Relaxed surfaces of Rb2ZnSnO4 (Pca21)

Miller indices refer to the conventional cell with roughly a = 11.9 Å, b = 5.9 Å, c = 16.8 Å. A slab's termination, or an adsorbate's site, needn't be the most stable one. Unless it was free, the lattice is the bulk crystal's, which may come from another functional.

A (012) slab (96 O, 48 Rb, 24 Sn and 24 Zn atoms), relaxed in r2SCAN with the first 74 atoms held:
192
Lattice="11.6716 0 0 0 20.5055 0 0 0 30.0591" pbc="T T F"
O 2.344 5.203 12.184
Rb 8.925 9.341 12.224
O 3.492 15.455 12.184
Rb 8.583 19.594 12.224
Rb 5.604 4.066 12.529
Rb 11.44 4.091 12.493
Rb 0.232 14.319 12.529
Rb 6.067 14.344 12.493
Rb 3.089 8.986 12.74
Rb 2.747 19.239 12.74
Zn 8.901 5.982 13.536
Zn 8.606 16.235 13.536
O 9.743 1.385 13.599
O 4.789 6.641 13.62
O 7.764 11.638 13.599
O 1.047 16.894 13.62
Zn 5.75 0.649 13.742
Zn 11.586 0.707 13.658
O 8.18 4.174 13.677
O 11.436 8.965 13.653
Zn 0.086 10.902 13.742
Zn 5.922 10.96 13.658
O 9.328 14.426 13.677
O 6.071 19.218 13.653
Zn 3.065 5.714 13.924
Zn 2.771 15.967 13.924
O 1.074 2.223 14.109
O 4.762 12.476 14.109
O 7.81 7.415 14.296
O 9.697 17.667 14.296
O 3.907 0.835 14.396
O 1.929 11.088 14.396
O 10.624 6.028 14.51
O 6.883 16.281 14.51
Sn 8.607 2.549 14.686
Sn 8.901 12.802 14.686
O 3.507 4.072 14.917
Sn 5.945 7.606 14.879
O 5.53 9.524 14.937
O 2.328 14.325 14.917
Sn 11.563 17.859 14.879
O 0.306 19.776 14.937
O 6.91 1.611 14.998
O 1.974 6.935 14.992
Sn 0.109 7.548 14.963
O 10.598 11.864 14.998
O 3.862 17.188 14.992
Sn 5.727 17.801 14.963
Sn 2.771 2.266 15.097
Sn 3.065 12.519 15.097
Rb 8.947 9.544 15.853
Rb 8.561 19.796 15.853
Rb 0.167 4.135 16.132
Rb 6.003 4.182 16.064
Rb 5.669 14.388 16.132
Rb 11.505 14.435 16.064
O 9.343 3.024 16.437
Rb 3.111 9.148 16.427
O 8.164 13.277 16.437
Rb 2.725 19.401 16.427
O 5.601 6.886 16.67
O 11.365 8.285 16.734
O 0.235 17.139 16.67
O 6.142 18.538 16.734
O 2.344 1.902 16.974
Rb 8.925 6.041 17.014
O 3.492 12.155 16.974
Rb 8.583 16.294 17.014
Rb 5.604 0.766 17.319
Rb 11.44 0.791 17.283
Rb 0.232 11.019 17.319
Rb 6.067 11.044 17.283
Rb 3.089 5.686 17.53
Rb 2.747 15.938 17.53
Rb 2.909 2.028 7.993
Rb 2.927 12.281 7.993
O 4.643 10.066 8.717
O 1.193 20.319 8.717
O 5.797 2.007 8.757
O 0.039 12.26 8.757
O 8.097 7.442 8.907
O 9.41 17.694 8.907
Zn 8.796 9.137 9.112
Zn 8.711 19.39 9.112
Zn 11.532 4.195 9.236
O 9.702 4.391 9.151
Zn 5.976 14.448 9.236
O 7.806 14.644 9.151
Zn 5.745 3.775 9.333
O 1.088 5.577 9.306
Zn 0.091 14.027 9.333
O 4.747 15.83 9.306
Zn 3.287 9.033 9.461
Zn 2.549 19.286 9.461
O 9.753 0.335 9.716
O 3.902 4.069 9.722
O 10.548 9.39 9.748
O 7.754 10.588 9.716
O 1.934 14.322 9.722
O 6.96 19.642 9.748
O 0.516 2.558 9.927
Sn 8.614 5.833 9.863
O 5.32 12.81 9.927
Sn 8.893 16.085 9.863
Sn 11.65 0.666 9.994
Sn 5.858 10.919 9.994
Sn 5.722 0.592 10.104
Sn 0.114 10.844 10.104
O 6.893 4.923 10.207
O 1.94 10.145 10.188
O 10.614 15.176 10.207
O 3.896 20.398 10.188
Sn 2.765 5.543 10.297
O 3.453 7.369 10.255
Sn 3.07 15.796 10.297
O 2.382 17.622 10.255
Rb 8.575 2.512 10.945
Rb 8.933 12.765 10.945
Rb 6.022 7.509 11.135
Rb 11.485 17.761 11.135
Rb 0.156 7.482 11.196
Rb 5.68 17.735 11.196
O 9.281 6.379 11.632
O 8.227 16.632 11.632
Rb 2.757 2.146 11.686
Rb 3.078 12.399 11.686
O 0.406 0.055 11.821
O 5.43 10.308 11.821
O 6.058 1.351 11.891
O 11.449 11.603 11.891
Zn 8.925 2.669 18.299
Zn 8.583 12.921 18.299
Zn 6.008 7.628 18.444
O 7.854 8.342 18.439
Zn 11.499 17.881 18.444
O 9.653 18.595 18.439
O 4.811 3.263 18.534
O 11.312 5.745 18.478
Zn 0.008 7.676 18.544
O 1.025 13.515 18.534
O 6.196 15.998 18.478
Zn 5.827 17.929 18.544
O 8.086 0.943 18.628
O 9.422 11.196 18.628
Zn 3.034 2.393 18.753
Zn 2.802 12.646 18.753
O 7.892 4.206 18.884
O 1.913 7.895 18.887
O 9.616 14.458 18.884
O 3.923 18.148 18.887
O 4.905 9.118 19.1
O 0.931 19.371 19.1
O 10.668 2.7 19.243
O 6.84 12.952 19.243
Sn 8.864 9.582 19.608
Sn 8.644 19.835 19.608
O 1.93 3.729 19.683
Sn 6.094 4.249 19.668
Sn 0.042 4.3 19.744
O 5.629 6.174 19.746
O 3.906 13.981 19.683
Sn 11.413 14.502 19.668
Sn 5.794 14.553 19.744
O 0.206 16.427 19.746
O 3.259 0.72 19.797
O 2.577 10.973 19.797
O 10.589 8.621 19.936
Sn 3.101 9.063 19.907
O 6.918 18.873 19.936
Sn 2.734 19.316 19.907
Rb 8.928 6.259 20.474
Rb 8.579 16.512 20.474
Rb 0.541 1.151 20.928
Rb 5.295 11.403 20.928
Rb 5.648 0.951 20.983
Rb 0.188 11.204 20.983
O 7.942 10.009 21.267
O 9.565 20.262 21.267
Rb 3.426 5.297 21.404
Rb 2.41 15.55 21.404
O 6.158 3.591 21.49
O 11.177 4.854 21.53
O 11.349 13.844 21.49
O 6.331 15.106 21.53
Rb 8.927 2.655 21.571
Rb 8.58 12.908 21.571
O 3.183 8.361 21.723
O 2.653 18.614 21.723
Rb 5.965 8.054 21.753
Rb 11.542 18.306 21.753
Rb 0.505 7.43 21.873
Rb 5.331 17.683 21.873

A (100) slab (32 O, 16 Rb, 8 Sn and 8 Zn atoms), relaxed in r2SCAN with the first 22 atoms held:
64
Lattice="5.817 0 0 0 16.8857 0 0 0 29.5501" pbc="T T F"
O 1.817 3.641 12.163
O 5.277 1.68 12.931
O 2.368 6.762 12.904
O 0.484 11.102 13.786
O 3.331 14.185 13.831
O 2.002 0.319 14.201
O 4.894 8.142 14.185
Sn 0.249 1.084 14.628
Rb 3.257 3.105 14.582
Rb 0.313 5.33 14.604
Zn 3.145 7.352 14.628
Sn 0.249 9.527 14.922
Rb 0.313 13.773 14.946
Zn 3.145 15.795 14.922
Rb 3.257 11.548 14.968
O 2.002 8.761 15.349
O 4.894 16.585 15.365
O 3.331 5.742 15.719
O 0.484 2.659 15.764
O 5.277 10.123 16.619
O 2.368 15.205 16.646
O 1.817 12.084 17.387
Rb 2.651 10.511 7.143
O 5.3 11.155 7.826
O 1.158 8.497 8.23
Sn 5.608 9.671 9.023
Zn 2.493 7.559 9.128
Rb 5.266 13.424 9.287
O 4.001 8.627 9.457
O 2.301 5.884 9.923
O 0.451 10.124 10.825
O 3.382 15.239 10.814
Rb 5.704 7.343 11.507
Rb 2.866 1.01 11.594
O 3.982 12.125 11.589
Sn 2.796 5.291 11.693
O 0.988 13.347 11.764
Rb 2.936 9.613 11.919
Sn 2.912 13.727 11.949
Zn 0.032 11.641 11.952
O 4.652 4.772 12.082
Rb 5.75 15.793 12.054
Zn 5.799 3.325 12.166
Zn 5.799 11.768 17.384
Rb 5.75 7.35 17.497
O 4.652 13.215 17.468
Rb 2.936 1.17 17.631
Zn 0.032 3.198 17.598
Sn 2.912 5.284 17.601
O 0.988 4.904 17.786
Sn 2.796 13.734 17.857
O 3.982 3.682 17.961
Rb 2.866 9.453 17.956
Rb 5.704 15.786 18.043
O 0.451 1.681 18.725
O 3.382 6.796 18.736
O 2.301 14.327 19.627
O 4.001 0.184 20.094
Rb 5.266 4.982 20.263
Zn 2.493 16.001 20.422
Sn 5.608 1.228 20.527
O 1.158 0.054 21.32
O 5.3 2.712 21.724
Rb 2.651 2.068 22.407

A (012) slab (96 O, 48 Rb, 24 Sn and 24 Zn atoms), relaxed in r2SCAN with the first 76 atoms held:
192
Lattice="11.6716 0 0 0 20.5055 0 0 0 30.2704" pbc="T T F"
O 11.365 4.985 12.155
O 6.142 15.238 12.155
Rb 8.925 2.741 12.435
O 3.492 8.855 12.395
Rb 8.583 12.994 12.435
O 2.344 19.107 12.395
Rb 0.232 7.718 12.74
Rb 6.067 7.743 12.704
Rb 5.604 17.971 12.74
Rb 11.44 17.996 12.704
Rb 3.089 2.385 12.951
Rb 2.747 12.638 12.951
Zn 8.606 9.635 13.747
Zn 8.901 19.887 13.747
O 4.789 0.04 13.831
O 7.764 5.037 13.81
O 1.047 10.293 13.831
O 9.743 15.29 13.81
O 11.436 2.365 13.864
Zn 5.922 4.359 13.869
O 9.328 7.826 13.889
O 6.071 12.617 13.864
Zn 11.586 14.612 13.869
O 8.18 18.078 13.889
Zn 0.086 4.301 13.953
Zn 5.75 14.554 13.953
Zn 2.771 9.367 14.136
Zn 3.065 19.619 14.136
O 4.762 5.875 14.32
O 1.074 16.128 14.32
O 7.81 0.814 14.507
O 9.697 11.067 14.507
O 1.929 4.488 14.608
O 3.907 14.74 14.608
O 6.883 9.68 14.721
O 10.624 19.933 14.721
Sn 8.901 6.201 14.897
Sn 8.607 16.454 14.897
Sn 5.945 1.006 15.09
O 5.53 2.923 15.148
O 2.328 7.724 15.128
Sn 11.563 11.258 15.09
O 0.306 13.176 15.148
O 3.507 17.977 15.128
O 1.974 0.334 15.203
Sn 0.109 0.947 15.175
O 10.598 5.263 15.209
O 3.862 10.587 15.203
Sn 5.727 11.2 15.175
O 6.91 15.516 15.209
Sn 3.065 5.918 15.308
Sn 2.771 16.171 15.308
Rb 8.947 2.943 16.064
Rb 8.561 13.196 16.064
Rb 5.669 7.787 16.343
Rb 11.505 7.834 16.275
Rb 0.167 18.04 16.343
Rb 6.003 18.087 16.275
Rb 3.111 2.548 16.638
O 8.164 6.676 16.649
Rb 2.725 12.801 16.638
O 9.343 16.929 16.649
O 5.601 0.286 16.881
O 11.365 1.685 16.945
O 0.235 10.539 16.881
O 6.142 11.937 16.945
O 3.492 5.554 17.185
Rb 8.583 9.693 17.226
O 2.344 15.807 17.185
Rb 8.925 19.946 17.226
Rb 0.232 4.418 17.53
Rb 6.067 4.443 17.494
Rb 5.604 14.671 17.53
Rb 11.44 14.696 17.494
Rb 2.747 9.338 17.741
Rb 3.089 19.591 17.741
Rb 5.628 0.638 8.022
Rb 2.935 15.819 8.245
Rb 2.911 5.69 8.252
O 8.199 0.858 8.897
O 4.756 3.181 8.916
O 1.201 13.702 8.909
O 0.083 5.609 9.006
O 9.351 11.038 9.039
O 5.888 15.878 9.031
Zn 8.889 2.543 9.307
Zn 8.692 12.737 9.325
Zn 5.946 7.794 9.428
O 7.777 7.976 9.395
O 9.676 18.308 9.36
O 4.736 9.186 9.519
Zn 5.724 17.634 9.54
Zn 11.517 18.089 9.451
Zn 0.091 7.399 9.551
O 1.054 19.499 9.557
Zn 2.551 12.682 9.695
Zn 3.244 2.404 9.757
O 7.773 3.94 9.887
O 5.242 6.098 9.942
O 1.933 7.71 9.925
O 9.734 14.211 9.881
O 3.865 17.933 9.869
O 10.624 2.732 9.97
O 6.942 12.988 9.979
Sn 8.58 19.774 9.99
Sn 8.87 9.45 10.052
O 0.484 16.442 10.091
O 6.726 19.079 10.101
O 3.665 0.63 10.177
Sn 5.868 4.252 10.158
Sn 11.632 14.538 10.175
Sn 0.122 4.232 10.39
O 10.594 8.542 10.386
O 2.354 11.009 10.447
O 3.887 13.844 10.383
Sn 5.747 14.462 10.384
O 1.971 3.544 10.47
Sn 3.059 9.193 10.515
Sn 2.761 19.413 10.503
Rb 8.91 6.171 11.248
Rb 8.614 16.383 11.191
Rb 11.452 11.127 11.417
Rb 0.075 0.804 11.527
Rb 5.692 11.078 11.488
Rb 6.11 0.921 11.632
O 8.24 10.023 11.817
O 9.105 20.359 11.781
Rb 3.12 5.838 11.946
Rb 2.711 16.017 11.933
O 5.423 3.7 11.989
O 0.402 13.962 11.999
Zn 8.656 6.347 18.528
O 8.293 14.741 18.538
Zn 8.955 16.546 18.522
O 7.872 1.694 18.617
O 4.783 17.296 18.602
O 11.349 19.643 18.645
Zn 6.033 0.981 18.702
O 9.368 4.529 18.678
O 6.208 9.412 18.682
Zn 11.537 11.279 18.68
O 9.676 11.891 18.678
Zn 0.026 1.067 18.771
O 0.988 6.859 18.776
Zn 5.79 11.341 18.811
O 1.933 1.36 18.997
Zn 2.783 6.073 18.985
O 9.696 7.903 19.021
Zn 3.081 16.335 18.952
O 3.87 11.493 19.135
O 0.985 12.834 19.117
O 7.893 18.056 19.095
O 4.917 2.477 19.301
O 6.862 6.311 19.338
O 10.691 16.623 19.463
Sn 8.666 13.224 19.739
Sn 8.866 2.972 19.772
O 3.927 7.427 19.767
O 3.451 14.64 19.821
Sn 5.835 7.906 19.893
Sn 11.458 7.955 19.928
O 0.396 9.838 19.934
O 1.96 17.663 19.869
Sn 6.084 18.067 19.869
O 2.626 4.379 20.02
Sn 2.735 12.81 20.041
Sn 0.069 18.219 19.955
O 5.721 20.025 20.015
O 10.599 2.025 20.122
Sn 3.109 2.461 20.105
O 6.899 12.38 20.054
Rb 8.917 20.147 20.676
Rb 8.335 9.981 20.845
Rb 0.219 4.678 21.204
Rb 5.296 4.878 21.158
Rb 0.538 14.989 21.173
O 7.941 3.387 21.426
O 9.576 13.724 21.386
Rb 3.238 9.639 21.503
Rb 5.508 14.456 21.589
O 6.091 17.264 21.627
Rb 3.438 19.168 21.644
O 11.159 7.222 21.689
O 6.358 8.231 21.722
O 11.218 18.832 21.722
Rb 8.889 16.492 21.781
O 3.157 1.703 21.896
Rb 8.526 6.328 21.852
O 2.416 12.437 21.909
Rb 5.957 1.487 21.973
Rb 11.503 11.628 21.974
Rb 0.473 0.884 22.146

A (101) slab (64 O, 32 Rb, 16 Sn and 16 Zn atoms), relaxed in r2SCAN with the first 68 atoms held:
128
Lattice="5.817 0 0 0 20.5269 0 0 0 35.1238" pbc="T T F"
Rb 2.886 0.739 12.751
Rb 0.313 5.947 12.772
Rb 2.886 11.266 13.132
Rb 5.504 16.405 13.053
O 5.277 1.992 13.471
O 3.331 6.919 13.455
O 5.333 13.548 13.617
O 3.449 18.549 13.637
Rb 3.257 4.104 14.019
Rb 0.041 9.311 13.998
Rb 2.56 14.586 14.336
Rb 0.041 19.764 14.273
Sn 0.249 2.467 15.206
O 0.484 4.409 15.245
O 2.002 1.595 15.29
Sn 2.96 7.578 15.267
O 3.449 9.476 15.36
Sn 5.568 12.898 15.448
O 1.076 17.421 15.404
Sn 2.96 17.965 15.446
O 0.923 11.34 15.63
O 1.076 7.425 15.791
O 4 16.403 16.021
O 3.815 12.511 16.234
Zn 2.672 10.942 16.442
Zn 0.051 5.889 16.462
O 4 6.488 16.525
O 0.54 14.353 16.505
O 4.894 1.747 16.6
Zn 0.051 16.25 16.604
Zn 3.145 0.846 16.685
O 3.331 19.428 16.703
Rb 2.931 4.057 17.551
Rb 5.504 9.265 17.573
Rb 2.931 14.584 17.932
Rb 0.313 19.723 17.854
O 0.54 5.311 18.272
O 2.486 10.237 18.255
O 2.368 1.34 18.438
O 0.484 16.866 18.418
Rb 2.56 7.422 18.82
Rb 5.776 12.629 18.799
Rb 5.776 2.556 19.073
Rb 3.257 17.905 19.137
Sn 5.568 5.785 20.007
O 5.333 7.728 20.046
O 3.815 4.913 20.091
Sn 2.857 10.896 20.068
O 4.741 0.212 20.205
Sn 2.857 0.756 20.247
O 2.368 12.795 20.161
Sn 0.249 16.216 20.249
O 4.894 14.658 20.43
O 4.741 10.743 20.592
O 1.817 19.721 20.822
O 2.002 15.829 21.035
Zn 3.145 14.26 21.243
Zn 5.766 9.207 21.263
O 1.817 9.806 21.326
O 5.277 17.671 21.306
O 0.923 5.065 21.4
Zn 5.766 19.568 21.404
O 2.486 2.219 21.503
Zn 2.672 4.164 21.485
Rb 2.886 7.376 22.352
Rb 0.313 12.583 22.373
Rb 5.504 2.514 22.654
Rb 2.886 17.902 22.733
Rb 2.844 17.941 8.123
Rb 2.556 7.626 8.507
Rb 0.464 12.931 8.529
Rb 5.683 3.524 8.554
O 2.768 3.734 8.624
O 0.446 19.064 8.615
O 0.764 10.128 8.819
O 2.321 15.188 8.799
Rb 2.564 1.013 9.276
Rb 5.807 16.451 9.578
Rb 3.214 11.059 9.715
O 5.492 1.137 10.34
Sn 5.591 19.694 10.328
Sn 2.888 4.321 10.479
O 4.493 8.3 10.479
O 4.74 14.068 10.545
O 3.738 19.009 10.502
Sn 0.185 9.548 10.587
Sn 2.857 14.654 10.597
O 2.241 6.157 10.67
O 4.731 4.137 11.145
O 1.809 13.087 11.19
O 1.851 3.093 11.635
O 5.236 11.059 11.625
Zn 5.782 2.581 11.689
Zn 3.077 7.63 11.669
O 1.739 9.069 11.683
Zn 5.755 12.922 11.815
O 0.844 18.867 11.771
O 2.57 16.134 11.866
Zn 2.661 18.104 11.874
O 5.226 8.686 23.078
O 3.382 13.706 23.149
O 3.441 4.689 23.212
O 5.609 20.025 23.321
Rb 5.661 15.982 23.605
Rb 3.171 10.659 23.841
Rb 2.545 0.754 24.063
Rb 0.13 5.812 24.059
Sn 0.158 9.145 24.834
O 0.549 11.083 24.773
O 1.806 8.121 24.891
Sn 2.863 14.191 24.981
O 1.226 3.456 25.078
Sn 3.072 4.12 25.059
Sn 5.517 19.505 25.215
O 0.948 14.069 25.342
O 3.352 16.076 25.305
O 4.16 2.535 25.374
O 3.624 19.137 25.506
Zn 5.627 12.528 25.631
O 0.642 17.791 25.612
Zn 2.496 17.707 25.759
Zn 0.102 2.19 25.895
Zn 3.3 7.495 25.891
O 3.575 5.681 26.1
O 4.541 8.877 26.103
O 0.56 0.407 26.2
O 4.012 13.214 26.227
Rb 5.413 15.691 27.21

A (201) slab (64 O, 32 Rb, 16 Sn and 16 Zn atoms), relaxed in r2SCAN with the first 48 atoms held:
128
Lattice="5.817 0 0 0 35.7314 0 0 0 27.835" pbc="T T F"
O 3.815 15.12 11.865
O 2.002 32.986 11.865
Sn 5.568 15.983 12.018
Sn 0.249 33.848 12.018
Rb 2.886 7.15 12.385
Rb 2.931 25.015 12.385
O 2.486 12.145 12.502
O 3.331 30.011 12.502
O 5.333 17.843 12.578
O 0.484 35.709 12.578
Rb 0.041 5.034 12.694
Rb 5.776 22.9 12.694
Zn 2.672 14.024 13.007
Zn 3.145 31.889 13.007
O 0.923 14.914 13.167
O 4.894 32.78 13.167
Sn 2.96 3.023 13.451
O 5.333 9.217 13.466
Sn 2.857 20.889 13.451
O 0.484 27.083 13.466
Rb 5.504 12.12 13.69
Rb 0.313 29.986 13.69
O 1.076 2.735 13.914
O 4.741 20.601 13.914
Zn 0.051 1.075 14.148
O 3.449 4.827 14.05
Zn 5.766 18.941 14.148
O 2.368 22.693 14.05
O 4 1.635 14.369
Rb 2.56 10.024 14.437
O 1.817 19.501 14.369
Rb 3.257 27.89 14.437
Rb 2.886 16.884 14.705
Rb 2.931 34.75 14.705
O 0.923 6.549 14.811
O 3.449 14.029 14.829
O 4.894 24.415 14.811
O 2.368 31.895 14.829
Sn 5.568 8.099 15.054
Sn 0.249 25.965 15.054
Zn 2.672 5.948 15.486
Zn 3.145 23.813 15.486
O 0.54 0.032 15.736
O 3.815 7.515 15.708
O 5.277 17.898 15.736
O 2.002 25.381 15.708
Rb 0.041 15.029 15.767
Rb 5.776 32.895 15.767
O 0.398 7.427 8.036
O 5.419 25.292 8.036
Rb 0.43 10.118 8.378
Rb 5.387 27.984 8.378
Rb 3.271 7.906 8.794
Rb 2.546 25.772 8.794
O 2.321 12.134 9.305
Rb 2.791 14.887 9.303
O 3.496 30 9.305
Rb 3.026 32.752 9.303
Sn 0.309 6.225 9.528
Sn 5.508 24.09 9.528
O 5.14 4.51 9.627
O 0.677 22.375 9.627
O 2.109 5.685 10.151
O 0.513 16.003 10.219
O 3.708 23.551 10.151
O 5.304 33.868 10.219
Zn 3.404 4.37 10.319
Zn 2.413 22.236 10.319
Rb 5.756 13.113 10.365
Rb 0.061 30.979 10.365
O 4.711 10.535 10.67
O 1.106 28.4 10.67
Rb 0.363 2.175 10.789
Rb 5.454 20.04 10.789
O 1.776 9.404 10.929
Sn 2.822 11.078 10.872
O 4.041 27.27 10.929
Sn 2.995 28.944 10.872
O 5.281 7.249 10.992
O 0.536 25.115 10.992
O 3.219 2.842 11.453
Rb 2.495 17.836 11.521
O 2.598 20.707 11.453
Rb 3.322 35.702 11.521
Zn 5.74 9.076 11.562
Zn 0.077 26.941 11.562
Rb 5.488 4.273 16.214
O 1.104 12.451 16.179
Rb 0.329 22.138 16.214
O 4.713 30.316 16.179
O 0.577 9.287 16.405
O 5.24 27.152 16.405
O 3.941 11.31 16.484
Sn 2.965 13.024 16.454
O 1.876 29.175 16.484
Sn 2.852 30.89 16.454
Zn 5.784 11.038 16.639
Zn 0.033 28.904 16.639
O 2.494 4.778 16.987
O 3.323 22.643 16.987
Rb 2.594 1.881 17.307
O 1.824 16.851 17.287
Rb 3.223 19.747 17.307
O 3.993 34.716 17.287
Sn 5.614 0.042 17.562
Sn 0.203 17.907 17.562
O 3.47 14.167 17.918
O 2.347 32.033 17.918
O 5.266 1.901 18.021
Rb 2.889 8.815 17.97
O 0.551 19.767 18.021
Rb 2.928 26.68 17.97
Zn 3.295 16.016 18.135
Zn 2.522 33.882 18.135
O 4.648 17.149 18.694
O 1.169 35.015 18.694
Sn 2.83 5.047 18.922
Sn 2.987 22.913 18.922
Zn 0.072 3.218 19.209
O 4.756 4.713 19.162
Zn 5.745 21.084 19.209
O 1.061 22.579 19.162
O 1.815 3.559 19.721
O 2.477 6.783 19.691
O 4.002 21.425 19.721
O 3.34 24.649 19.691
Rb 0.006 6.498 20.788
Rb 5.811 24.363 20.788
